Relaxed surfaces of ScTi4N6 (Cmcm)

Miller indices refer to the conventional cell with roughly a = 3.0 Å, b = 9.9 Å, c = 15.3 Å. A slab's termination, or an adsorbate's site, needn't be the most stable one. Unless it was free, the lattice is the bulk crystal's, which may come from another functional.

A (130) slab with O added as an adsorbate (48 N, 1 O, 8 Sc and 32 Ti atoms), relaxed in RPBE with the first 44 atoms held:
89
Lattice="6.6909 0 0 0 15.4498 0 0 0 24.1027" pbc="T T F"
N 6.001 3.862 6.193
Sc 3.85 3.862 6.464
N 1.969 2.467 6.677
N 1.969 5.258 6.677
Ti 6.648 2.181 6.899
Ti 6.648 5.544 6.899
N 4.721 1.326 7.131
N 4.721 6.399 7.131
Ti 2.657 0.839 7.39
Ti 2.657 6.886 7.39
N 0.712 0.045 7.507
N 0.712 7.68 7.507
Ti 5.438 8.312 7.836
Ti 5.438 14.863 7.836
N 3.392 8.889 7.894
N 3.392 14.286 7.894
Ti 1.5 9.725 8.229
Ti 1.5 13.45 8.229
N 6.137 10.1 8.279
N 6.137 13.075 8.279
N 2.201 11.587 8.444
Sc 1.82 3.862 8.548
N 4.002 3.862 8.506
Sc 4.459 11.587 8.602
N 6.672 2.524 8.855
N 6.672 5.201 8.855
Ti 4.614 2.126 9.037
Ti 4.614 5.599 9.037
N 2.702 1.338 9.304
N 2.702 6.387 9.304
Ti 0.7 0.82 9.487
Ti 0.7 6.905 9.487
N 5.424 0.025 9.693
N 5.424 7.7 9.693
Ti 3.455 8.512 9.916
Ti 3.455 14.663 9.916
N 1.471 9.065 10.065
N 1.471 14.11 10.065
Ti 6.223 9.861 10.342
Ti 6.223 13.314 10.342
N 4.174 10.232 10.476
N 4.174 12.942 10.476
N 1.999 3.862 10.748
Sc 6.498 3.862 10.853
N 0.17 11.586 10.85
Sc 2.361 11.573 10.758
N 4.673 2.495 11.118
N 4.692 5.223 11.122
Ti 2.62 2.141 11.26
Ti 2.631 5.593 11.371
N 0.69 1.332 11.53
N 0.746 6.507 11.46
Ti 5.4 0.778 11.687
Ti 5.471 6.894 11.77
N 3.457 7.737 11.926
N 3.432 15.412 11.911
Ti 1.457 8.442 12.111
Ti 1.478 14.625 12.128
N 6.157 9.048 12.304
N 6.162 14.112 12.301
Ti 4.219 9.836 12.565
Ti 4.24 13.308 12.574
N 2.194 10.234 12.73
N 2.192 12.912 12.735
Sc 4.417 3.766 13.023
N 6.608 3.786 13.099
Sc 0.345 11.572 13.055
N 4.854 11.577 13.085
N 2.706 2.349 13.314
N 2.773 5.351 13.305
Ti 0.629 2.051 13.379
N 5.448 1.159 13.699
N 5.453 6.59 13.709
Ti 3.418 0.575 13.768
Ti 3.432 7.134 13.799
Ti 0.681 5.568 13.979
N 1.484 7.813 14.102
N 1.462 15.349 14.094
Ti 6.204 8.564 14.224
Ti 6.218 14.596 14.22
N 4.154 9.068 14.456
N 4.141 14.099 14.461
Ti 2.191 9.879 14.676
Ti 2.21 13.25 14.708
N 0.201 10.199 14.902
N 0.191 12.962 14.912
Sc 4.983 11.565 15.13
N 2.846 11.575 15.403
O 0.729 5.166 15.58

A (130) slab (48 N, 8 Sc and 32 Ti atoms), relaxed in RPBE with the first 44 atoms held:
88
Lattice="6.6909 0 0 0 15.4498 0 0 0 24.1027" pbc="T T F"
N 6.001 3.862 6.193
Sc 3.85 3.862 6.464
N 1.969 2.467 6.677
N 1.969 5.258 6.677
Ti 6.648 2.181 6.899
Ti 6.648 5.544 6.899
N 4.721 1.326 7.131
N 4.721 6.399 7.131
Ti 2.657 0.839 7.39
Ti 2.657 6.886 7.39
N 0.712 0.045 7.507
N 0.712 7.68 7.507
Ti 5.438 8.312 7.836
Ti 5.438 14.863 7.836
N 3.392 8.889 7.894
N 3.392 14.286 7.894
Ti 1.5 9.725 8.229
Ti 1.5 13.45 8.229
N 6.137 10.1 8.279
N 6.137 13.075 8.279
N 2.201 11.587 8.444
Sc 1.82 3.862 8.548
N 4.002 3.862 8.506
Sc 4.459 11.587 8.602
N 6.672 2.524 8.855
N 6.672 5.201 8.855
Ti 4.614 2.126 9.037
Ti 4.614 5.599 9.037
N 2.702 1.338 9.304
N 2.702 6.387 9.304
Ti 0.7 0.82 9.487
Ti 0.7 6.905 9.487
N 5.424 0.025 9.693
N 5.424 7.7 9.693
Ti 3.455 8.512 9.916
Ti 3.455 14.663 9.916
N 1.471 9.065 10.065
N 1.471 14.11 10.065
Ti 6.223 9.861 10.342
Ti 6.223 13.314 10.342
N 4.174 10.232 10.476
N 4.174 12.942 10.476
N 1.999 3.862 10.748
Sc 6.498 3.862 10.853
Sc 2.366 11.588 10.749
N 0.174 11.588 10.854
N 4.69 2.508 11.128
N 4.689 5.217 11.129
Ti 2.64 2.137 11.259
Ti 2.644 5.589 11.263
N 0.702 1.337 11.537
N 0.701 6.382 11.537
Ti 5.406 0.787 11.684
Ti 5.41 6.938 11.687
N 3.438 7.749 11.91
N 3.44 15.425 11.909
Ti 1.476 8.546 12.115
Ti 1.472 14.628 12.117
N 6.161 9.061 12.297
N 6.162 14.111 12.3
Ti 4.251 9.852 12.564
Ti 4.25 13.323 12.567
N 2.192 10.249 12.746
N 2.193 12.927 12.748
Sc 4.405 3.854 13
Sc 0.353 11.591 13.055
N 4.862 11.587 13.096
N 6.665 3.862 13.157
N 2.727 2.375 13.323
N 2.734 5.352 13.324
Ti 0.673 1.989 13.374
Ti 0.664 5.717 13.373
N 5.47 1.167 13.708
N 5.485 6.567 13.709
Ti 3.428 0.589 13.765
Ti 3.415 7.138 13.768
N 1.473 7.78 14.097
N 1.457 15.411 14.093
Ti 6.202 8.562 14.209
Ti 6.206 14.608 14.214
N 4.152 9.058 14.471
N 4.142 14.127 14.471
Ti 2.211 9.903 14.702
Ti 2.22 13.265 14.708
N 0.209 10.193 14.923
N 0.205 12.982 14.926
Sc 5.015 11.571 15.138
N 2.864 11.586 15.41

A (130) slab (60 N, 10 Sc and 40 Ti atoms), relaxed in r2SCAN:
110
Lattice="6.6247 0 0 0 15.2425 0 0 0 26.1954" pbc="T T F"
N 5.941 3.811 7.436
Sc 3.809 3.811 7.677
N 1.955 2.421 7.912
N 1.955 5.2 7.912
Ti 6.579 2.136 8.118
Ti 6.579 5.485 8.118
N 4.68 1.279 8.354
N 4.68 6.342 8.354
Ti 2.63 0.802 8.601
Ti 2.63 6.819 8.601
N 0.712 0.001 8.723
N 0.712 7.62 8.723
Ti 5.381 8.211 9.056
N 3.361 8.796 9.147
N 3.361 14.067 9.147
Ti 5.381 14.653 9.056
Ti 1.474 9.592 9.453
Ti 1.474 13.272 9.453
N 6.07 9.977 9.558
N 6.07 12.887 9.558
Sc 1.804 3.811 9.728
N 3.967 3.811 9.7
N 2.164 11.432 9.691
Sc 4.371 11.432 9.838
N 6.605 2.477 10.042
N 6.605 5.144 10.042
Ti 4.569 2.091 10.24
Ti 4.569 5.53 10.24
N 2.675 1.31 10.501
N 2.675 6.311 10.501
Ti 0.699 0.779 10.708
Ti 0.699 6.842 10.708
N 5.359 0.028 10.904
N 5.359 7.593 10.904
Ti 3.423 8.393 11.133
Ti 3.423 14.471 11.133
N 1.439 8.923 11.274
N 1.439 13.941 11.274
Ti 6.132 9.73 11.565
Ti 6.132 13.134 11.565
N 4.13 10.096 11.706
N 4.13 12.768 11.706
N 1.976 3.811 11.893
Sc 6.432 3.811 11.946
Sc 2.33 11.432 12.005
N 0.157 11.432 12.096
N 4.646 2.451 12.292
N 4.646 5.171 12.292
Ti 2.597 2.096 12.407
Ti 2.597 5.525 12.407
N 0.718 1.262 12.705
N 0.718 6.36 12.705
Ti 5.341 0.752 12.843
Ti 5.341 6.87 12.843
N 3.396 0 13.098
N 3.396 7.621 13.098
Ti 1.451 8.373 13.352
Ti 1.451 14.491 13.352
N 6.074 8.883 13.49
N 6.074 13.981 13.49
Ti 4.195 9.717 13.788
Ti 4.195 13.147 13.788
N 2.146 10.072 13.903
N 2.146 12.792 13.903
N 0.01 3.811 14.099
Sc 4.462 3.811 14.191
Sc 0.36 11.432 14.249
N 4.816 11.432 14.302
N 2.662 2.474 14.489
N 2.662 5.147 14.489
Ti 0.66 2.109 14.631
Ti 0.66 5.512 14.631
N 5.353 1.302 14.921
N 5.353 6.32 14.921
Ti 3.369 0.772 15.062
Ti 3.369 6.85 15.062
N 1.433 7.65 15.291
N 1.433 15.214 15.291
Ti 6.093 8.4 15.488
Ti 6.093 14.464 15.488
N 4.117 8.931 15.695
N 4.117 13.933 15.695
Ti 2.223 9.712 15.955
Ti 2.223 13.152 15.955
N 0.186 10.098 16.153
N 0.186 12.765 16.153
Sc 2.421 3.811 16.358
N 4.628 3.811 16.504
N 2.825 11.432 16.495
Sc 4.987 11.432 16.467
N 0.722 2.356 16.638
N 0.722 5.265 16.638
Ti 5.318 1.971 16.742
Ti 5.318 5.651 16.742
N 3.431 1.175 17.049
N 3.431 6.446 17.049
Ti 1.411 0.589 17.139
Ti 1.411 7.032 17.139
N 6.08 -0.001 17.473
N 6.08 7.622 17.473
Ti 4.162 8.423 17.594
Ti 4.162 14.44 17.594
N 2.112 8.9 17.841
N 2.112 13.964 17.841
Ti 0.213 9.757 18.077
Ti 0.213 13.107 18.077
N 4.837 10.043 18.283
N 4.837 12.821 18.283
Sc 2.983 11.432 18.518
N 0.851 11.432 18.76

A (001) slab (12 N, 2 Sc and 8 Ti atoms), relaxed in r2SCAN with the first 8 atoms held:
22
Lattice="2.9502 0 0 1.4751 4.9299 0 0 0 28.7789" pbc="T T F"
Ti 2.95 1.075 11.99
N 2.95 4.585 12.344
N 2.95 1.882 13.708
Sc 1.475 3.48 13.708
N 2.95 4.585 15.071
Ti 2.95 1.075 15.425
N 1.475 2.282 16.25
Ti 2.95 3.653 16.757
N 1.475 0.261 7.532
Ti 1.475 4.108 8.069
N 2.95 2.694 8.665
Ti 1.475 1.371 9.092
N 2.95 0.027 9.87
Ti 2.95 3.618 10.674
N 1.475 2.28 11.174
N 2.95 0.01 17.494
Ti 1.475 1.271 18.223
N 2.95 2.636 18.824
Ti 1.475 3.896 19.664
N 1.475 0.388 19.974
Sc 2.95 1.701 20.93
N 1.475 3.048 21.261

A (132) slab (60 N, 10 Sc and 40 Ti atoms), relaxed in r2SCAN:
110
Lattice="6.6247 0 0 -2.6833 15.8624 0 0 0 26.6663" pbc="T T F"
Ti 2.425 7.358 7.622
N 0.634 7.869 7.795
N 3.446 8.737 8.307
Ti -1.108 8.638 8.402
N 5.949 2.169 8.941
N 1.953 0.717 9.002
N 2.575 6.216 9.061
N -0.454 10.208 9.086
N -1.964 14.04 9.149
N 1.989 15.408 9.143
Ti -0.03 0.382 9.155
Sc 3.84 2.033 9.192
Sc 1.729 10.106 9.19
N 0.694 12.837 9.217
N 3.398 11.571 9.276
Ti -1.254 12.078 9.32
Ti 2.658 13.395 9.312
Ti -0.022 14.864 9.26
Ti 0.719 6.908 9.634
N 1.968 3.298 9.817
N -1.182 7.421 9.913
Ti -0.083 3.554 10.11
Ti 3.512 7.878 10.309
N 4.7 4.352 10.525
Ti 2.642 4.821 10.545
N 1.465 8.317 10.61
N -0.011 0.206 11.098
N 0.712 5.472 11.098
Sc 1.824 1.538 11.179
N 3.982 1.585 11.164
N -1.26 12.137 11.237
N 2.668 13.483 11.247
N -0.008 14.838 11.222
Ti 1.892 15.667 11.214
Sc -0.359 9.45 11.255
N 4.076 9.45 11.289
N 1.451 10.858 11.313
Ti 3.458 11.224 11.302
Ti 0.747 12.646 11.263
Ti -1.983 14.259 11.286
Ti 5.384 6.091 11.5
N -0.012 2.766 11.854
N 3.41 6.624 11.958
Ti 4.564 3.153 12.204
Ti 1.502 7.332 12.44
N 2.702 3.816 12.65
N -0.517 7.594 12.681
Ti 0.703 4.249 13.008
N 1.978 0.965 13.254
Sc 6.428 1.022 13.32
N 5.367 4.893 13.333
Sc 4.305 8.763 13.346
N 0.713 12.824 13.333
Ti 2.657 13.617 13.304
N -1.961 14.137 13.314
Ti -0.085 15.043 13.263
N 1.97 15.417 13.263
N 2.13 8.821 13.412
N -0.545 10.231 13.404
Ti 1.51 10.604 13.403
N 3.386 11.511 13.352
Ti -1.232 12.031 13.362
Ti 3.406 5.537 13.658
N 4.626 2.191 13.985
N 1.407 5.969 14.017
Ti 2.607 2.453 14.227
Ti -0.455 6.633 14.462
N 0.699 3.162 14.709
N 4.121 7.019 14.812
Ti 5.35 3.695 15.166
N 0.033 0.335 15.378
Sc 4.468 0.336 15.411
N 1.433 10.809 15.445
Ti 3.408 11.388 15.38
N -1.243 12.164 15.42
Ti 0.678 13.002 15.403
N 2.685 13.511 15.429
Ti -2.033 14.424 15.364
N -0.026 14.789 15.353
N 0.126 8.2 15.502
Sc 2.285 8.248 15.488
Ti -0.467 9.981 15.453
N 3.397 4.313 15.569
N 4.12 9.58 15.568
N 2.643 1.469 16.056
Ti 1.467 4.964 16.121
N -0.591 5.433 16.142
Ti 0.596 1.908 16.357
Ti 4.191 6.232 16.557
N 5.29 2.364 16.753
N 2.141 6.487 16.85
Ti 3.39 2.877 17.032
Ti 2.679 13.569 17.346
Ti 1.447 10.783 17.406
Ti -1.233 12.252 17.355
N 0.732 12.81 17.449
N -1.973 14.077 17.39
Sc 0.269 7.752 17.475
Ti 4.139 9.403 17.511
N -0.564 10.24 17.523
N 3.389 11.607 17.518
Sc -0.303 15.541 17.477
N 1.533 3.57 17.605
N 1.879 15.44 17.58
N 4.784 7.616 17.725
N 2.155 9.069 17.664
Ti 5.217 1.147 18.264
N 0.663 1.048 18.359
N 3.474 1.916 18.872
Ti 1.684 2.428 19.044

A (154) slab (84 N, 14 Sc and 56 Ti atoms), relaxed in r2SCAN:
154
Lattice="8.8714 0 0 0.9395 16.5934 0 0 0 26.9776" pbc="T T F"
N 3.953 5.772 7.468
Ti 5.71 5.12 7.666
Ti 2.302 6.612 7.721
N 9.074 9.828 8.462
N 8.123 13.611 8.544
Ti 8.719 11.728 8.631
N 2.76 8.072 8.746
N 6.532 6.338 8.768
N 5.364 3.836 8.932
N 4.664 0.845 8.998
N 1.543 5.311 8.95
Sc 7.493 16.563 8.978
Ti 2.092 9.928 9.092
N 1.622 12.094 9.057
N 9.535 16.24 9.071
Ti 3.479 4.601 9.153
Ti 8.478 6.028 9.231
Ti 1.026 14.394 9.159
Sc 4.828 7.738 9.395
N 3.986 10.587 9.518
N 3.007 14.495 9.492
Ti 3.451 12.694 9.696
N 6.462 9.041 9.99
Ti 4.962 2.219 10.125
Ti 5.782 10.907 10.11
N 5.449 12.916 10.083
Sc 4.673 15.884 10.127
Ti 8.368 9.241 10.189
N 8.988 7.382 10.339
Ti 7.29 13.644 10.337
N 4.069 5.868 10.42
N 7.965 11.456 10.44
N 6.978 1.579 10.489
N 3.027 3.18 10.451
N 8.055 4.632 10.499
Ti 8.888 0.781 10.557
Ti 1.133 4.035 10.568
Ti 6.071 5.247 10.574
N 6.882 15.494 10.589
N 1.954 0.361 10.705
Sc 2.25 7.163 10.81
N 1.581 9.81 10.916
N 9.393 13.921 10.991
Ti 1.011 12.064 11.115
N 4.074 8.323 11.461
Ti 3.525 10.154 11.548
N 2.997 12.435 11.574
Sc 2.38 15.045 11.715
Ti 2.493 1.723 11.809
N 6.512 6.657 11.841
N 0.58 2.474 11.87
Ti 7.531 3.21 11.907
N 5.545 3.847 11.93
N 1.623 5.197 11.915
Ti 6.365 0.242 11.958
N 4.504 1.083 12.009
Ti 6.105 8.494 11.974
N 5.467 10.79 12.016
Ti 3.648 4.676 12.083
Ti 4.956 13.077 12.098
N 4.476 14.903 12.114
N 9.344 16.351 12.103
Sc 8.619 6.423 12.281
N 7.96 9.21 12.429
Ti 7.465 11.37 12.497
N 6.909 13.221 12.5
N 1.591 7.664 12.942
Ti 1.031 9.487 12.929
N 9.403 11.706 13.04
Sc 8.703 14.435 13.128
N 4.105 6.018 13.349
Ti 5.052 2.619 13.402
N 3.079 3.215 13.427
N 8.033 4.478 13.37
Ti 3.63 7.824 13.44
Ti 4.862 16.218 13.39
N 6.992 1.818 13.489
N 3.026 10.114 13.489
Ti 2.423 12.404 13.537
N 2.034 0.42 13.551
Ti 0.061 1.016 13.575
Ti 1.191 4.01 13.587
N 1.948 14.21 13.628
N 6.891 15.751 13.608
Sc 6.221 5.793 13.849
N 5.521 8.523 13.937
Ti 5.022 10.742 14.049
N 4.462 12.564 14.035
N 8.016 7.007 14.477
Ti 7.459 8.858 14.48
N 6.964 11.019 14.549
Sc 6.305 13.806 14.696
N 5.58 3.877 14.874
N 1.577 5.326 14.863
Ti 1.097 7.151 14.88
Ti 2.405 15.552 14.894
N 0.61 2.552 14.968
Ti 7.62 3.393 15.02
N 0.586 9.438 14.961
Ti 8.82 11.734 15.003
N 9.38 16.381 15.048
Ti 6.454 0.425 15.071
N 4.533 1.161 15.108
N 8.413 13.571 15.137
N 4.43 15.031 15.063
Ti 2.621 1.912 15.168
Sc 3.673 5.184 15.263
N 3.056 7.794 15.404
Ti 2.528 10.074 15.429
N 1.979 11.905 15.517
Ti 5.042 8.164 15.863
N 5.531 6.307 15.987
N 4.472 10.418 16.061
Sc 3.803 13.065 16.168
N 3.159 3.275 16.273
Ti 5.097 2.854 16.42
N 8.043 4.734 16.389
Ti 8.853 14.982 16.404
Ti 4.92 16.193 16.409
N 2.087 0.455 16.527
N 7.007 2.056 16.489
N 6.959 8.772 16.538
N 6.869 15.596 16.478
Ti 7.634 6.585 16.641
N 5.936 12.847 16.639
N 1.984 14.36 16.558
Ti 6.557 10.987 16.789
Ti 0.152 1.416 16.853
Sc 1.38 4.345 16.851
N 0.604 7.312 16.894
Ti 9.143 9.321 16.867
N 8.462 11.188 16.988
Ti 2.602 7.534 17.282
N 3.046 5.733 17.486
N 2.067 9.642 17.46
Sc 1.225 12.491 17.582
Ti 6.446 14.2 17.747
Ti 5.027 5.834 17.818
Ti 2.574 15.628 17.825
N 5.389 3.989 17.906
N 4.431 8.135 17.921
Ti 3.961 10.3 17.886
N 0.45 2.79 17.98
Sc 7.431 3.665 18
N 4.51 14.917 18.027
N 9.561 16.393 18.045
N 3.293 12.156 18.231
N 8.393 13.891 18.21
Ti 6.206 8.5 18.347
N 6.801 6.617 18.433
N 5.85 10.4 18.515
Ti 3.751 13.616 19.257
Ti 9.214 15.108 19.311
N 2.1 14.457 19.51
